Relaxed crystal structures

Na2ZrS3 (C2/m), relaxed in B3LYP:
{"group": "C2/m", "cell": {"a": 6.743, "b": 11.675, "c": 7.04, "beta": 109.07}, "sites": [["Zr", "4g", 0, 0.1681, 0], ["Na", "2b", 0, 0.5, 0], ["Na", "2c", 0, 0, 0.5], ["Na", "4h", 0, 0.6588, 0.5], ["S", "4i", 0.2106, 0, 0.2216], ["S", "8j", 0.2568, 0.3178, 0.22]]}

Ba2ZrTiO6 (Fm-3m), relaxed in B3LYP:
{"group": "Fm-3m", "cell": {"a": 8.242}, "sites": [["Ba", "8c", 0.25, 0.25, 0.25], ["Zr", "4a", 0, 0, 0], ["Ti", "4b", 0.5, 0.5, 0.5], ["O", "24e", 0.2573, 0, 0]]}

Hf2ZrN2 (R3m), relaxed in r2SCAN:
{"group": "R3m", "cell": {"a": 3.226, "c": 23.478}, "sites": [["Hf", "3a", 0, 0, 0], ["Hf", "3a", 0, 0, 0.2213], ["Zr", "3a", 0, 0, 0.7792], ["N", "3a", 0, 0, 0.3865], ["N", "3a", 0, 0, 0.6123]]}

BaZrN2 (P4/nmm), relaxed in B3LYP:
{"group": "P4/nmm", "origin": 2, "cell": {"a": 4.189, "c": 8.536}, "sites": [["Ba", "2c", 0.25, 0.25, 0.8497], ["Zr", "2c", 0.25, 0.25, 0.4121], ["N", "2b", 0.75, 0.25, 0.5], ["N", "2c", 0.25, 0.25, 0.178]]}

Ba2ZrON2 (P4/nmm), relaxed in B3LYP:
{"group": "P4/nmm", "origin": 2, "cell": {"a": 4.139, "c": 14.065}, "sites": [["Ba", "2c", 0.25, 0.25, 0.7147], ["Ba", "2c", 0.25, 0.25, 0.0966], ["Zr", "2c", 0.25, 0.25, 0.4453], ["N", "2b", 0.75, 0.25, 0.5], ["N", "2c", 0.25, 0.25, 0.3026], ["O", "2c", 0.25, 0.25, 0.9051]]}

RbBa2Zr2N4F (I4/mmm), relaxed in r2SCAN:
{"group": "I4/mmm", "cell": {"a": 4.115, "c": 23.121}, "sites": [["Rb", "2a", 0, 0, 0], ["F", "2b", 0, 0, 0.5], ["Ba", "4e", 0, 0, 0.3806], ["Zr", "4e", 0, 0, 0.2172], ["N", "4e", 0, 0, 0.131], ["N", "4d", 0, 0.5, 0.25]]}

RbBa4Zr4N8F (I4/mmm), relaxed in r2SCAN:
{"group": "I4/mmm", "cell": {"a": 4.142, "c": 39.905}, "sites": [["Rb", "2a", 0, 0, 0], ["F", "2b", 0, 0, 0.5], ["Ba", "4e", 0, 0, 0.431], ["Ba", "4e", 0, 0, 0.2179], ["Zr", "4e", 0, 0, 0.1253], ["Zr", "4e", 0, 0, 0.3373], ["N", "4e", 0, 0, 0.0754], ["N", "4e", 0, 0, 0.2873], ["N", "8g", 0, 0.5, 0.144]]}

RbBa4Zr4N8F (P4/nmm), relaxed in r2SCAN:
{"group": "P4/nmm", "origin": 2, "cell": {"a": 4.154, "c": 39.513}, "sites": [["Rb", "2c", 0.25, 0.25, 0.035], ["F", "2c", 0.25, 0.25, 0.963], ["Ba", "2c", 0.25, 0.25, 0.8952], ["Ba", "2c", 0.25, 0.25, 0.2541], ["Ba", "2c", 0.25, 0.25, 0.6812], ["Ba", "2c", 0.25, 0.25, 0.4677], ["Zr", "2c", 0.25, 0.25, 0.1609], ["Zr", "2c", 0.25, 0.25, 0.8015], ["Zr", "2c", 0.25, 0.25, 0.3744], ["Zr", "2c", 0.25, 0.25, 0.588], ["N", "2c", 0.25, 0.25, 0.1106], ["N", "2c", 0.25, 0.25, 0.7511], ["N", "2c", 0.25, 0.25, 0.324], ["N", "2c", 0.25, 0.25, 0.5375], ["N", "4f", 0.75, 0.25, 0.1797], ["N", "4f", 0.75, 0.25, 0.3932]]}

RbBa4Zr4N8F (P4/nmm), relaxed in r2SCAN:
{"group": "P4/nmm", "origin": 2, "cell": {"a": 4.214, "c": 38.293}, "sites": [["Ba", "2c", 0.25, 0.25, 0.0407], ["F", "2a", 0.75, 0.25, 0], ["Rb", "2c", 0.25, 0.25, 0.8949], ["Ba", "2c", 0.25, 0.25, 0.2495], ["Ba", "2c", 0.25, 0.25, 0.6839], ["Ba", "2c", 0.25, 0.25, 0.4667], ["Zr", "2c", 0.25, 0.25, 0.1549], ["Zr", "2c", 0.25, 0.25, 0.8068], ["Zr", "2c", 0.25, 0.25, 0.3726], ["Zr", "2c", 0.25, 0.25, 0.5897], ["N", "2c", 0.25, 0.25, 0.1026], ["N", "2c", 0.25, 0.25, 0.755], ["N", "2c", 0.25, 0.25, 0.3208], ["N", "2c", 0.25, 0.25, 0.5379], ["N", "4f", 0.75, 0.25, 0.1743], ["N", "4f", 0.75, 0.25, 0.3915]]}
